Relaxed point defects in Sr3Ga2O6 (I4/mmm)

Each is one defect in a periodic cell, named by the atoms that it adds and removes. Nearby atoms may have rearranged, and its site needn't be the most stable one. Unless it was free, the lattice is the bulk crystal's, which may come from another functional.

Cu in place of one Ga atom (CuGa17O54Sr27, charge -2), relaxed in r2SCAN:
99
Lattice="11.5524 0 0 0 11.5524 0 5.7762 5.7762 10.084" pbc="T T T"
O 3.848 1.924 1.696
O 7.705 1.924 1.693
O 11.551 1.927 1.712
O 1.924 3.848 1.695
O 5.777 3.847 1.707
O 9.629 3.848 1.696
O 3.846 5.777 1.71
O 7.708 5.777 1.707
O 11.553 5.777 1.684
O 1.924 7.705 1.694
O 5.777 7.708 1.708
O 9.629 7.705 1.693
O 3.848 9.629 1.694
O 7.704 9.629 1.693
O 11.552 9.625 1.712
O 1.926 11.552 1.711
O 5.777 11.554 1.686
O 9.625 11.552 1.711
Ga 1.927 1.927 2.101
Ga 5.777 1.926 2.071
Ga 9.623 1.927 2.102
Ga 1.925 5.778 2.071
Ga 5.779 5.779 2.056
Ga 9.63 5.778 2.07
Ga 1.927 9.624 2.102
Ga 5.777 9.63 2.071
Ga 9.623 9.624 2.101
Sr 3.854 3.853 3.654
Sr 7.7 3.852 3.655
Sr 11.553 3.857 3.675
Sr 3.853 7.703 3.655
Sr 7.701 7.701 3.656
Sr 11.552 7.695 3.677
Sr 3.854 11.552 3.675
Sr 7.698 11.553 3.677
Sr 11.551 11.552 3.667
O 5.778 5.779 3.933
O 9.635 5.776 3.944
O 13.47 5.777 3.944
O 5.777 9.638 3.944
O 5.776 13.469 3.944
O 9.618 9.619 3.974
O 13.483 9.619 3.974
O 9.618 13.486 3.974
O 13.484 13.486 3.974
O 3.895 3.895 6.088
O 7.659 3.894 6.088
O 11.552 3.906 6.118
O 11.552 7.643 6.117
O 3.895 7.653 6.087
O 7.658 7.656 6.088
O 7.642 11.55 6.118
O 11.552 11.55 6.056
O 3.911 11.552 6.118
Sr 5.777 5.774 6.4
Sr 9.61 5.776 6.408
Sr 13.493 5.775 6.408
Sr 5.774 9.607 6.408
Sr 5.777 13.497 6.408
Sr 9.715 9.717 6.497
Sr 13.388 9.718 6.498
Sr 9.715 13.386 6.497
Sr 13.387 13.386 6.497
Ga 7.69 7.689 7.962
Ga 11.552 7.657 8.002
Ga 15.415 7.688 7.963
Ga 7.657 11.551 8.003
Ga 15.448 11.551 8.002
Ga 7.689 15.414 7.963
Ga 11.552 15.446 8.002
Ga 15.416 15.415 7.964
Cu 11.552 11.551 8.229
O 9.585 7.662 8.344
O 13.519 7.661 8.342
O 7.662 9.583 8.344
O 15.443 9.582 8.343
O 7.661 13.519 8.343
O 15.443 13.52 8.342
O 9.584 15.442 8.343
O 13.52 15.442 8.342
O 7.677 5.775 8.39
O 11.551 5.775 8.444
O 15.427 5.776 8.391
O 5.776 7.675 8.389
O 11.553 9.473 8.436
O 5.776 11.551 8.445
O 9.472 11.552 8.439
O 13.632 11.552 8.437
O 11.552 13.63 8.436
O 5.776 15.428 8.391
Sr 9.643 9.643 10.039
Sr 13.461 9.644 10.037
Sr 9.644 13.461 10.037
Sr 13.462 13.461 10.036
Sr 5.776 5.776 10.075
Sr 9.602 5.776 10.07
Sr 13.501 5.776 10.069
Sr 5.776 9.601 10.07
Sr 5.776 13.502 10.069

Cu in place of one Ga atom (CuGa17O54Sr27, atomic moments summing to 1.9 μB), loosely relaxed in r2SCAN:
99
Lattice="11.5524 0 0 0 11.5524 0 5.7762 5.7762 10.084" pbc="T T T"
Sr 3.849 0 0
Sr 7.705 -0.001 -0.001
Sr 0 3.849 0
Sr -0.001 7.704 -0.001
O 3.848 1.925 1.702
O 7.701 1.926 1.702
O 11.551 1.924 1.704
O 1.925 3.847 1.703
O 9.625 3.848 1.701
O 5.776 3.85 1.692
O 3.85 5.775 1.692
O 7.7 5.776 1.691
O 11.551 5.776 1.702
O 1.925 7.701 1.702
O 5.776 7.7 1.69
O 9.625 7.701 1.702
O 3.848 9.625 1.703
O 7.702 9.625 1.702
O 11.551 9.626 1.703
O 1.924 11.55 1.704
O 5.776 11.551 1.702
O 9.626 11.551 1.704
Ga 1.923 1.923 2.097
Ga 5.774 1.926 2.086
Ga 9.624 1.923 2.096
Ga 1.926 5.774 2.086
Ga 5.775 5.775 2.085
Ga 9.624 5.774 2.086
Ga 1.924 9.624 2.096
Ga 5.774 9.624 2.086
Ga 9.625 9.625 2.096
Sr 11.55 11.551 3.637
Sr 3.849 3.849 3.663
Sr 7.703 3.851 3.664
Sr 11.55 3.85 3.664
Sr 3.849 7.702 3.663
Sr 7.701 7.701 3.666
Sr 11.552 7.702 3.665
Sr 3.851 11.553 3.664
Sr 7.701 11.552 3.665
O 5.774 5.777 3.956
O 9.621 5.777 3.956
O 13.482 5.776 3.957
O 5.775 9.622 3.957
O 9.634 9.635 3.97
O 13.467 9.637 3.97
O 5.775 13.484 3.957
O 9.633 13.469 3.97
O 13.467 13.469 3.971
O 3.86 3.858 6.116
O 7.696 3.856 6.117
O 11.554 3.871 6.11
O 3.859 7.695 6.116
O 7.697 7.696 6.117
O 11.553 7.679 6.111
O 3.871 11.551 6.11
O 7.683 11.552 6.111
O 11.552 11.552 6.128
Sr 5.78 5.777 6.423
Sr 9.616 5.775 6.412
Sr 13.49 5.776 6.414
Sr 5.777 9.618 6.413
Sr 5.776 13.487 6.413
Sr 9.642 13.464 6.448
Sr 9.641 9.64 6.45
Sr 13.464 9.638 6.45
Sr 13.465 13.466 6.453
Ga 7.703 7.702 7.987
Ga 11.556 7.682 7.979
Ga 15.406 7.703 7.987
Ga 7.683 11.555 7.98
Ga 15.421 11.554 7.979
Ga 7.704 15.406 7.987
Ga 11.555 15.42 7.979
Ga 15.407 15.407 7.986
Cu 11.551 11.551 8.061
O 7.704 5.778 8.386
O 11.553 5.775 8.389
O 15.405 5.778 8.384
O 5.778 7.704 8.385
O 9.63 7.7 8.383
O 13.479 7.701 8.384
O 7.701 9.629 8.383
O 11.551 9.607 8.354
O 15.404 9.629 8.383
O 5.775 11.553 8.39
O 9.606 11.55 8.355
O 13.496 11.553 8.353
O 7.702 13.48 8.383
O 11.554 13.496 8.355
O 15.406 13.48 8.382
O 5.779 15.404 8.384
O 9.63 15.403 8.383
O 13.481 15.405 8.382
Sr 5.776 5.777 10.081
Sr 9.629 9.629 10.074
Sr 13.474 9.629 10.073
Sr 9.63 13.473 10.074
Sr 13.476 13.475 10.071

Cu in place of one Ga atom (CuGa17O54Sr27, charge +2), loosely relaxed in r2SCAN:
99
Lattice="11.5524 0 0 0 11.5524 0 5.7762 5.7762 10.084" pbc="T T T"
Sr 11.572 3.867 0.043
Sr 11.574 7.684 0.045
Sr 0.023 11.553 0.023
Sr 3.843 11.551 0.039
Sr 7.71 11.552 0.029
Sr 3.882 3.793 0.081
Sr 7.711 3.839 0.05
Sr 7.712 7.715 0.054
Sr 3.881 7.758 0.08
O 3.855 5.775 1.603
O 3.841 1.918 1.716
O 7.7 1.927 1.709
O 11.55 1.928 1.704
O 1.939 3.838 1.736
O 5.775 3.843 1.731
O 9.637 3.868 1.684
O 7.69 5.776 1.74
O 11.574 5.775 1.744
O 1.939 7.711 1.738
O 5.774 7.709 1.732
O 9.638 7.684 1.688
O 3.84 9.634 1.718
O 7.7 9.627 1.713
O 11.55 9.625 1.704
O 1.915 11.551 1.728
O 5.777 11.552 1.714
O 9.637 11.553 1.709
Ga 1.916 1.918 2.126
Ga 5.771 1.915 2.107
Ga 9.623 1.942 2.074
Ga 1.943 5.773 2.098
Ga 5.77 5.775 2.094
Ga 9.628 5.775 2.109
Ga 1.916 9.632 2.127
Ga 5.771 9.636 2.108
Ga 9.622 9.611 2.079
Sr 11.499 11.553 3.59
Sr 3.854 3.85 3.689
Sr 7.687 3.863 3.655
Sr 11.56 3.857 3.664
Sr 3.853 7.698 3.688
Sr 7.686 7.69 3.655
Sr 11.561 7.694 3.662
Sr 3.83 11.555 3.683
Sr 7.702 11.553 3.657
O 9.616 9.589 3.937
O 9.615 13.519 3.934
O 5.725 5.776 3.965
O 9.623 5.776 3.979
O 13.533 5.774 3.968
O 5.753 9.617 3.969
O 13.439 9.654 4.004
O 5.756 13.49 3.967
O 13.437 13.452 4.003
O 7.683 3.839 6.149
O 11.553 3.854 6.147
O 7.687 7.714 6.149
O 11.552 7.693 6.147
O 3.779 11.549 6.145
O 7.518 11.55 6.073
O 11.087 11.556 6.069
O 3.859 3.843 6.157
O 3.856 7.706 6.156
Sr 9.584 9.441 6.326
Sr 9.58 13.664 6.326
Sr 5.791 5.778 6.407
Sr 9.631 5.774 6.416
Sr 13.506 5.774 6.417
Sr 5.726 9.59 6.365
Sr 5.726 13.51 6.364
Sr 13.5 9.568 6.46
Sr 13.503 13.532 6.461
O 10.228 11.553 7.267
Ga 7.481 11.55 7.899
Ga 7.712 7.702 8.014
Ga 11.569 7.67 8.012
Ga 15.427 7.704 8.024
Ga 15.414 11.548 8.003
Ga 7.713 15.404 8.014
Ga 11.568 15.429 8.012
Ga 15.427 15.398 8.026
Cu 11.738 11.553 8.257
O 7.707 5.778 8.381
O 11.54 5.774 8.407
O 15.463 5.775 8.397
O 9.634 7.711 8.401
O 13.472 7.693 8.4
O 5.838 7.779 8.418
O 15.382 9.619 8.395
O 11.57 9.671 8.417
O 7.885 9.804 8.406
O 5.697 11.549 8.436
O 7.881 13.297 8.407
O 11.572 13.44 8.419
O 15.39 13.482 8.396
O 5.839 15.328 8.418
O 9.63 15.392 8.4
O 13.476 15.409 8.399
O 13.528 11.561 8.488

Cu in place of one Ga atom (CuGa17O54Sr27, charge -1, atomic moments summing to 1 μB), loosely relaxed in r2SCAN:
99
Lattice="11.5524 0 0 0 11.5524 0 5.7762 5.7762 10.084" pbc="T T T"
O 3.851 1.923 1.691
O 7.698 1.923 1.687
O 11.55 1.926 1.694
O 1.923 3.85 1.69
O 5.774 3.85 1.7
O 9.625 3.851 1.689
O 3.849 5.776 1.704
O 7.702 5.775 1.699
O 11.552 5.775 1.69
O 1.923 7.699 1.69
O 5.774 7.702 1.7
O 9.626 7.699 1.69
O 3.85 9.626 1.689
O 7.698 9.627 1.689
O 11.55 9.624 1.692
O 1.924 11.551 1.691
O 5.774 11.552 1.693
O 9.623 11.551 1.692
Ga 1.925 1.925 2.08
Ga 5.775 1.926 2.08
Ga 9.621 1.926 2.08
Ga 1.924 5.775 2.081
Ga 5.776 5.776 2.085
Ga 9.626 5.775 2.08
Ga 1.925 9.623 2.08
Ga 5.774 9.627 2.081
Ga 9.622 9.623 2.08
Sr 11.55 11.549 3.649
Sr 3.848 3.847 3.658
Sr 7.701 3.844 3.659
Sr 11.549 3.855 3.66
Sr 3.847 7.707 3.66
Sr 7.703 7.704 3.658
Sr 11.548 7.697 3.661
Sr 3.846 11.549 3.661
Sr 7.701 11.554 3.661
O 5.776 5.777 3.955
O 9.625 5.774 3.952
O 13.473 5.775 3.954
O 5.776 9.632 3.953
O 9.616 9.62 3.95
O 13.479 9.618 3.95
O 5.773 13.472 3.953
O 9.618 13.485 3.951
O 13.48 13.485 3.951
O 11.549 11.554 6.03
O 3.876 3.875 6.102
O 7.679 3.878 6.102
O 11.55 3.865 6.11
O 3.87 7.675 6.103
O 7.681 7.675 6.102
O 11.552 7.678 6.111
O 7.675 11.546 6.111
O 3.878 11.55 6.11
Sr 5.775 5.778 6.414
Sr 9.622 5.775 6.409
Sr 13.481 5.773 6.412
Sr 5.773 9.612 6.41
Sr 9.71 9.711 6.449
Sr 13.392 9.714 6.447
Sr 9.701 13.391 6.449
Sr 5.779 13.487 6.41
Sr 13.397 13.39 6.451
Ga 7.703 7.704 7.97
Ga 11.552 7.684 7.985
Ga 15.403 7.703 7.97
Ga 7.684 11.554 7.986
Ga 15.418 11.553 7.984
Ga 7.704 15.403 7.97
Ga 11.552 15.418 7.984
Ga 15.403 15.404 7.97
Cu 11.551 11.551 8.215
O 7.7 5.777 8.38
O 11.551 5.774 8.398
O 15.404 5.777 8.381
O 5.776 7.698 8.381
O 9.617 7.691 8.368
O 13.486 7.691 8.364
O 7.689 9.618 8.366
O 11.55 9.57 8.393
O 15.411 9.618 8.366
O 9.569 11.55 8.396
O 5.774 11.551 8.397
O 13.533 11.552 8.394
O 7.688 13.488 8.367
O 11.551 13.533 8.394
O 15.415 13.488 8.365
O 5.776 15.407 8.38
O 9.617 15.412 8.367
O 13.487 15.412 8.363
Sr 5.774 5.775 10.066
Sr 9.617 5.776 10.073
Sr 13.484 5.773 10.071
Sr 5.774 9.618 10.073
Sr 9.632 9.634 10.061
Sr 13.468 9.633 10.06
Sr 5.773 13.484 10.073
Sr 9.63 13.468 10.059
Sr 13.472 13.471 10.059

Cu in place of one Ga atom (CuGa17O54Sr27, charge +1, atomic moments summing to 0.9 μB), loosely relaxed in r2SCAN:
99
Lattice="11.5524 0 0 0 11.5524 0 5.7762 5.7762 10.084" pbc="T T T"
Sr 3.856 3.857 0.025
Sr 7.687 3.862 0.024
Sr 11.547 3.854 0.021
Sr 3.858 7.693 0.025
Sr 7.686 7.689 0.027
Sr 11.55 7.696 0.023
Sr 3.852 11.55 0.022
Sr 7.694 11.553 0.024
Sr 11.548 11.552 0.007
O 3.845 1.925 1.709
O 7.696 1.927 1.708
O 11.546 1.919 1.703
O 1.922 3.848 1.708
O 5.77 3.849 1.707
O 9.619 3.849 1.707
O 3.845 5.774 1.706
O 7.695 5.774 1.71
O 11.547 5.774 1.711
O 1.923 7.7 1.709
O 5.771 7.699 1.708
O 9.62 7.699 1.708
O 3.845 9.623 1.71
O 7.696 9.622 1.709
O 11.547 9.63 1.703
O 1.916 11.55 1.702
O 5.772 11.55 1.713
O 9.626 11.55 1.705
Ga 1.92 1.924 2.097
Ga 5.769 1.923 2.1
Ga 9.619 1.924 2.098
Ga 1.919 5.773 2.1
Ga 5.77 5.773 2.103
Ga 9.621 5.773 2.1
Ga 1.92 9.623 2.098
Ga 5.77 9.624 2.101
Ga 9.619 9.623 2.097
Sr 11.546 11.55 3.638
Sr 3.842 3.845 3.676
Sr 7.698 3.846 3.674
Sr 11.547 3.841 3.672
Sr 3.841 7.703 3.674
Sr 7.7 7.702 3.675
Sr 11.547 7.705 3.673
Sr 3.839 11.55 3.672
Sr 7.703 11.55 3.673
O 5.768 5.775 3.972
O 9.615 5.774 3.968
O 13.48 5.774 3.967
O 5.771 9.617 3.968
O 9.631 9.634 3.967
O 13.461 9.637 3.968
O 5.771 13.485 3.968
O 9.63 13.469 3.968
O 13.462 13.466 3.967
O 3.835 3.838 6.144
O 7.711 3.839 6.142
O 11.551 3.848 6.122
O 3.834 7.713 6.142
O 7.712 7.711 6.14
O 11.554 7.701 6.122
O 3.847 11.552 6.121
O 7.7 11.554 6.122
O 11.547 11.554 6.127
Sr 5.772 5.775 6.42
Sr 9.616 5.775 6.401
Sr 13.486 5.774 6.4
Sr 5.773 9.618 6.402
Sr 9.648 9.649 6.427
Sr 13.452 9.649 6.428
Sr 5.772 13.489 6.401
Sr 9.648 13.457 6.428
Sr 13.453 13.457 6.428
Ga 7.707 7.708 8.003
Ga 11.555 7.671 7.979
Ga 15.389 7.711 8.005
Ga 7.67 11.557 7.979
Ga 15.43 11.551 7.978
Ga 7.708 15.394 8.006
Ga 11.549 15.431 7.979
Ga 15.392 15.394 8.009
Cu 11.547 11.552 8.147
O 11.543 9.677 8.339
O 9.668 11.546 8.344
O 13.423 11.558 8.338
O 11.554 13.429 8.342
O 7.713 5.777 8.387
O 11.552 5.775 8.373
O 15.384 5.775 8.387
O 5.772 7.716 8.384
O 9.651 7.724 8.402
O 13.452 7.728 8.408
O 7.721 9.649 8.401
O 15.374 9.653 8.405
O 5.774 11.554 8.374
O 7.724 13.457 8.405
O 15.376 13.451 8.406
O 5.771 15.389 8.387
O 9.649 15.379 8.404
O 13.451 15.378 8.407
